Relaxed structures from a DFT study of CHCC(O)CCHCHC adsorbed on Ir(111)

They can include metastable forms and reference structures, such as a clean host or a free molecule. Learned potentials proposed many of the starting structures, and made any amorphous part.

A slab (C7H3Ir96O), relaxed in rev-vdW-DF2 with the first 64 atoms held:
107
Lattice="10.9144 0 0 -5.4572 9.4522 0 0 0 27.5" pbc="T T F"
Ir 1.364 0.788 6
Ir 4.093 0.788 6
Ir 6.822 0.788 6
Ir 9.55 0.788 6
Ir 0 3.151 6
Ir 2.729 3.151 6
Ir 5.457 3.151 6
Ir 8.186 3.151 6
Ir -1.364 5.514 6
Ir 1.364 5.514 6
Ir 4.093 5.514 6
Ir 6.822 5.514 6
Ir -2.729 7.877 6
Ir 0 7.877 6
Ir 2.729 7.877 6
Ir 5.457 7.877 6
Ir 0 0 8.228
Ir 2.729 0 8.228
Ir 5.457 0 8.228
Ir 8.186 0 8.228
Ir -1.364 2.363 8.228
Ir 1.364 2.363 8.228
Ir 4.093 2.363 8.228
Ir 6.822 2.363 8.228
Ir -2.729 4.726 8.228
Ir 0 4.726 8.228
Ir 2.729 4.726 8.228
Ir 5.457 4.726 8.228
Ir -4.093 7.089 8.228
Ir -1.364 7.089 8.228
Ir 1.364 7.089 8.228
Ir 4.093 7.089 8.228
Ir 0 1.575 10.456
Ir 2.729 1.575 10.456
Ir 5.457 1.575 10.456
Ir 8.186 1.575 10.456
Ir -1.364 3.938 10.456
Ir 1.364 3.938 10.456
Ir 4.093 3.938 10.456
Ir 6.822 3.938 10.456
Ir -2.729 6.301 10.456
Ir 0 6.301 10.456
Ir 2.729 6.301 10.456
Ir 5.457 6.301 10.456
Ir -4.093 8.665 10.456
Ir -1.364 8.665 10.456
Ir 1.364 8.665 10.456
Ir 4.093 8.665 10.456
Ir 1.364 0.788 12.684
Ir 4.093 0.788 12.684
Ir 6.822 0.788 12.684
Ir 9.55 0.788 12.684
Ir 0 3.151 12.684
Ir 2.729 3.151 12.684
Ir 5.457 3.151 12.684
Ir 8.186 3.151 12.684
Ir -1.364 5.514 12.684
Ir 1.364 5.514 12.684
Ir 4.093 5.514 12.684
Ir 6.822 5.514 12.684
Ir -2.729 7.877 12.684
Ir 0 7.877 12.684
Ir 2.729 7.877 12.684
Ir 5.457 7.877 12.684
Ir 10.911 0.004 14.903
Ir -1.356 2.362 14.914
Ir 1.363 2.36 14.894
Ir 4.098 2.354 14.901
Ir 6.84 2.354 14.926
Ir -2.706 4.724 14.914
Ir 0 4.725 14.911
Ir 2.734 4.72 14.891
Ir 5.474 4.725 14.901
Ir -4.088 7.098 14.889
Ir -1.368 7.087 14.876
Ir 1.364 7.082 14.911
Ir 4.097 7.095 14.894
Ir -2.729 9.442 14.9
Ir 0 9.436 14.909
Ir 2.742 9.451 14.9
Ir 2.738 1.566 17.082
Ir 5.452 1.56 17.081
Ir 1.417 3.928 17.066
Ir 4.108 3.929 17.078
Ir 6.811 3.938 17.081
Ir -1.351 3.972 17.147
Ir -2.798 6.277 17.136
Ir 0.094 6.283 17.14
Ir 2.765 6.284 17.072
Ir 5.457 6.303 17.079
Ir -4.109 8.674 17.076
Ir 1.363 8.655 17.064
Ir 0.038 1.576 17.161
Ir 8.158 1.579 17.232
Ir 4.105 8.63 17.188
Ir -1.367 8.693 17.196
C -1.425 7.033 18.355
C 9.031 0.284 18.81
C 9.678 1.533 18.768
C -1.122 3.998 19.146
C -0.582 6.43 19.347
H 2.986 9.372 19.66
C -1.233 2.648 19.779
C -0.757 5.094 19.884
H 0.022 7.121 19.946
H -0.507 4.943 20.941
O -1.309 2.435 20.978

A slab (C7H3Ir96O), relaxed in rev-vdW-DF2 with the first 64 atoms held:
107
Lattice="10.9144 0 0 -5.4572 9.4522 0 0 0 27.5" pbc="T T F"
Ir 1.364 0.788 6
Ir 4.093 0.788 6
Ir 6.822 0.788 6
Ir 9.55 0.788 6
Ir 0 3.151 6
Ir 2.729 3.151 6
Ir 5.457 3.151 6
Ir 8.186 3.151 6
Ir -1.364 5.514 6
Ir 1.364 5.514 6
Ir 4.093 5.514 6
Ir 6.822 5.514 6
Ir -2.729 7.877 6
Ir 0 7.877 6
Ir 2.729 7.877 6
Ir 5.457 7.877 6
Ir 0 0 8.228
Ir 2.729 0 8.228
Ir 5.457 0 8.228
Ir 8.186 0 8.228
Ir -1.364 2.363 8.228
Ir 1.364 2.363 8.228
Ir 4.093 2.363 8.228
Ir 6.822 2.363 8.228
Ir -2.729 4.726 8.228
Ir 0 4.726 8.228
Ir 2.729 4.726 8.228
Ir 5.457 4.726 8.228
Ir -4.093 7.089 8.228
Ir -1.364 7.089 8.228
Ir 1.364 7.089 8.228
Ir 4.093 7.089 8.228
Ir 0 1.575 10.456
Ir 2.729 1.575 10.456
Ir 5.457 1.575 10.456
Ir 8.186 1.575 10.456
Ir -1.364 3.938 10.456
Ir 1.364 3.938 10.456
Ir 4.093 3.938 10.456
Ir 6.822 3.938 10.456
Ir -2.729 6.301 10.456
Ir 0 6.301 10.456
Ir 2.729 6.301 10.456
Ir 5.457 6.301 10.456
Ir -4.093 8.665 10.456
Ir -1.364 8.665 10.456
Ir 1.364 8.665 10.456
Ir 4.093 8.665 10.456
Ir 1.364 0.788 12.684
Ir 4.093 0.788 12.684
Ir 6.822 0.788 12.684
Ir 9.55 0.788 12.684
Ir 0 3.151 12.684
Ir 2.729 3.151 12.684
Ir 5.457 3.151 12.684
Ir 8.186 3.151 12.684
Ir -1.364 5.514 12.684
Ir 1.364 5.514 12.684
Ir 4.093 5.514 12.684
Ir 6.822 5.514 12.684
Ir -2.729 7.877 12.684
Ir 0 7.877 12.684
Ir 2.729 7.877 12.684
Ir 5.457 7.877 12.684
Ir -1.356 2.361 14.907
Ir 1.361 2.365 14.905
Ir 4.087 2.358 14.89
Ir 6.83 2.364 14.896
Ir -2.709 4.73 14.891
Ir 2.733 4.742 14.907
Ir 5.463 4.722 14.887
Ir 0.009 4.755 14.922
Ir -4.084 7.079 14.902
Ir -1.371 7.089 14.915
Ir 1.373 7.097 14.925
Ir 4.087 7.099 14.875
Ir -5.436 9.428 14.936
Ir -2.749 9.435 14.898
Ir 0.007 9.439 14.886
Ir 2.73 9.437 14.891
Ir 0.013 1.593 17.09
Ir 2.718 1.577 17.074
Ir 5.471 1.602 17.07
Ir 8.192 1.569 17.081
Ir -1.353 3.945 17.078
Ir 4.098 3.881 17.067
Ir 6.85 3.908 17.063
Ir 1.377 3.951 17.088
Ir 5.477 6.227 17.059
Ir 4.096 8.746 17.137
Ir -1.335 8.755 17.076
Ir -2.776 6.248 17.18
Ir 2.757 6.258 17.2
Ir 1.363 8.707 17.176
Ir 0.02 6.291 17.258
Ir -4.081 8.662 17.333
C 4.141 7.173 18.366
C -0.739 7.729 18.724
C 0.656 7.714 18.82
C -3.171 7.358 18.852
C 5.29 6.782 19.134
C 6.43 7.749 19.292
C -1.916 7.626 19.634
H 1.246 7.425 19.694
H 5.236 5.938 19.832
H -4.543 8.475 20.115
O -1.876 7.771 20.843

A slab (C7H3Ir96O), relaxed in rev-vdW-DF2 with the first 64 atoms held:
107
Lattice="10.9144 0 0 -5.4572 9.4522 0 0 0 27.5" pbc="T T F"
Ir 1.364 0.788 6
Ir 4.093 0.788 6
Ir 6.822 0.788 6
Ir 9.55 0.788 6
Ir 0 3.151 6
Ir 2.729 3.151 6
Ir 5.457 3.151 6
Ir 8.186 3.151 6
Ir -1.364 5.514 6
Ir 1.364 5.514 6
Ir 4.093 5.514 6
Ir 6.822 5.514 6
Ir -2.729 7.877 6
Ir 0 7.877 6
Ir 2.729 7.877 6
Ir 5.457 7.877 6
Ir 0 0 8.228
Ir 2.729 0 8.228
Ir 5.457 0 8.228
Ir 8.186 0 8.228
Ir -1.364 2.363 8.228
Ir 1.364 2.363 8.228
Ir 4.093 2.363 8.228
Ir 6.822 2.363 8.228
Ir -2.729 4.726 8.228
Ir 0 4.726 8.228
Ir 2.729 4.726 8.228
Ir 5.457 4.726 8.228
Ir -4.093 7.089 8.228
Ir -1.364 7.089 8.228
Ir 1.364 7.089 8.228
Ir 4.093 7.089 8.228
Ir 0 1.575 10.456
Ir 2.729 1.575 10.456
Ir 5.457 1.575 10.456
Ir 8.186 1.575 10.456
Ir -1.364 3.938 10.456
Ir 1.364 3.938 10.456
Ir 4.093 3.938 10.456
Ir 6.822 3.938 10.456
Ir -2.729 6.301 10.456
Ir 0 6.301 10.456
Ir 2.729 6.301 10.456
Ir 5.457 6.301 10.456
Ir -4.093 8.665 10.456
Ir -1.364 8.665 10.456
Ir 1.364 8.665 10.456
Ir 4.093 8.665 10.456
Ir 1.364 0.788 12.684
Ir 4.093 0.788 12.684
Ir 6.822 0.788 12.684
Ir 9.55 0.788 12.684
Ir 0 3.151 12.684
Ir 2.729 3.151 12.684
Ir 5.457 3.151 12.684
Ir 8.186 3.151 12.684
Ir -1.364 5.514 12.684
Ir 1.364 5.514 12.684
Ir 4.093 5.514 12.684
Ir 6.822 5.514 12.684
Ir -2.729 7.877 12.684
Ir 0 7.877 12.684
Ir 2.729 7.877 12.684
Ir 5.457 7.877 12.684
Ir 1.367 2.367 14.887
Ir 4.096 2.367 14.892
Ir 6.821 2.372 14.887
Ir 9.549 2.36 14.872
Ir 0 4.71 14.907
Ir 2.743 4.726 14.901
Ir 5.453 4.734 14.908
Ir 8.188 4.713 14.906
Ir -1.363 7.078 14.903
Ir 1.381 7.077 14.923
Ir 4.101 7.089 14.921
Ir 6.819 7.083 14.894
Ir -2.729 9.446 14.889
Ir 0.014 9.449 14.902
Ir 2.751 9.442 14.911
Ir 5.445 9.442 14.903
Ir 0.08 1.55 17.105
Ir 2.744 1.561 17.069
Ir 5.449 1.574 17.076
Ir 8.123 1.559 17.107
Ir 1.36 3.923 17.064
Ir 6.808 3.942 17.079
Ir -2.721 6.289 17.084
Ir -0.014 6.281 17.082
Ir -4.05 8.663 17.069
Ir -1.355 8.656 17.076
Ir 1.348 8.662 17.079
Ir -1.365 3.941 17.218
Ir 4.106 3.9 17.186
Ir 2.695 6.299 17.223
Ir 5.491 6.308 17.17
Ir 4.105 8.719 17.229
C 9.557 2.241 18.373
C 3.568 5.006 18.805
C 4.209 6.258 18.771
C 4.161 8.729 19.194
C 9.6 1.741 19.707
H 2.978 4.637 19.652
C 4.18 7.356 19.797
C 9.617 0.386 20.06
H -1.289 2.479 20.518
O 4.163 7.116 20.995
H 9.643 0.155 21.13

A slab (C7H3Ir96O), relaxed in rev-vdW-DF2 with the first 64 atoms held:
107
Lattice="10.9144 0 0 -5.4572 9.4522 0 0 0 27.5" pbc="T T F"
Ir 1.364 0.788 6
Ir 4.093 0.788 6
Ir 6.822 0.788 6
Ir 9.55 0.788 6
Ir 0 3.151 6
Ir 2.729 3.151 6
Ir 5.457 3.151 6
Ir 8.186 3.151 6
Ir -1.364 5.514 6
Ir 1.364 5.514 6
Ir 4.093 5.514 6
Ir 6.822 5.514 6
Ir -2.729 7.877 6
Ir 0 7.877 6
Ir 2.729 7.877 6
Ir 5.457 7.877 6
Ir 0 0 8.228
Ir 2.729 0 8.228
Ir 5.457 0 8.228
Ir 8.186 0 8.228
Ir -1.364 2.363 8.228
Ir 1.364 2.363 8.228
Ir 4.093 2.363 8.228
Ir 6.822 2.363 8.228
Ir -2.729 4.726 8.228
Ir 0 4.726 8.228
Ir 2.729 4.726 8.228
Ir 5.457 4.726 8.228
Ir -4.093 7.089 8.228
Ir -1.364 7.089 8.228
Ir 1.364 7.089 8.228
Ir 4.093 7.089 8.228
Ir 0 1.575 10.456
Ir 2.729 1.575 10.456
Ir 5.457 1.575 10.456
Ir 8.186 1.575 10.456
Ir -1.364 3.938 10.456
Ir 1.364 3.938 10.456
Ir 4.093 3.938 10.456
Ir 6.822 3.938 10.456
Ir -2.729 6.301 10.456
Ir 0 6.301 10.456
Ir 2.729 6.301 10.456
Ir 5.457 6.301 10.456
Ir -4.093 8.665 10.456
Ir -1.364 8.665 10.456
Ir 1.364 8.665 10.456
Ir 4.093 8.665 10.456
Ir 1.364 0.788 12.684
Ir 4.093 0.788 12.684
Ir 6.822 0.788 12.684
Ir 9.55 0.788 12.684
Ir 0 3.151 12.684
Ir 2.729 3.151 12.684
Ir 5.457 3.151 12.684
Ir 8.186 3.151 12.684
Ir -1.364 5.514 12.684
Ir 1.364 5.514 12.684
Ir 4.093 5.514 12.684
Ir 6.822 5.514 12.684
Ir -2.729 7.877 12.684
Ir 0 7.877 12.684
Ir 2.729 7.877 12.684
Ir 5.457 7.877 12.684
Ir -1.373 2.379 14.901
Ir 1.37 2.373 14.886
Ir 4.099 2.367 14.902
Ir 6.823 2.373 14.896
Ir 0.005 4.719 14.869
Ir 2.741 4.737 14.884
Ir 5.483 4.735 14.89
Ir -2.72 4.768 14.93
Ir -4.081 7.091 14.892
Ir -1.365 7.086 14.911
Ir 1.366 7.084 14.893
Ir 4.097 7.092 14.909
Ir -5.446 9.447 14.916
Ir -2.729 9.437 14.914
Ir 0.001 9.435 14.919
Ir 2.714 9.442 14.902
Ir -0.005 1.618 17.075
Ir 2.73 1.629 17.072
Ir 5.48 1.591 17.08
Ir 8.187 1.587 17.076
Ir 1.383 3.932 17.061
Ir 4.117 3.94 17.077
Ir 6.852 3.921 17.078
Ir -1.339 3.954 17.085
Ir 0.055 6.242 17.081
Ir 5.417 6.261 17.144
Ir 4.091 8.72 17.055
Ir -1.382 8.758 17.129
Ir 2.796 6.273 17.178
Ir 1.377 8.665 17.238
Ir -4.134 8.763 17.161
Ir -2.609 6.32 17.413
C 6.685 7.003 18.394
C 0.68 7.239 18.72
C 2.083 7.267 18.806
C -1.757 7.678 18.9
C -4.116 8.085 19.335
C -0.44 7.565 19.636
C -2.774 8.419 19.592
H 2.661 7.587 19.678
H 5.959 8.475 19.911
H -2.491 9.171 20.336
O -0.323 7.749 20.836
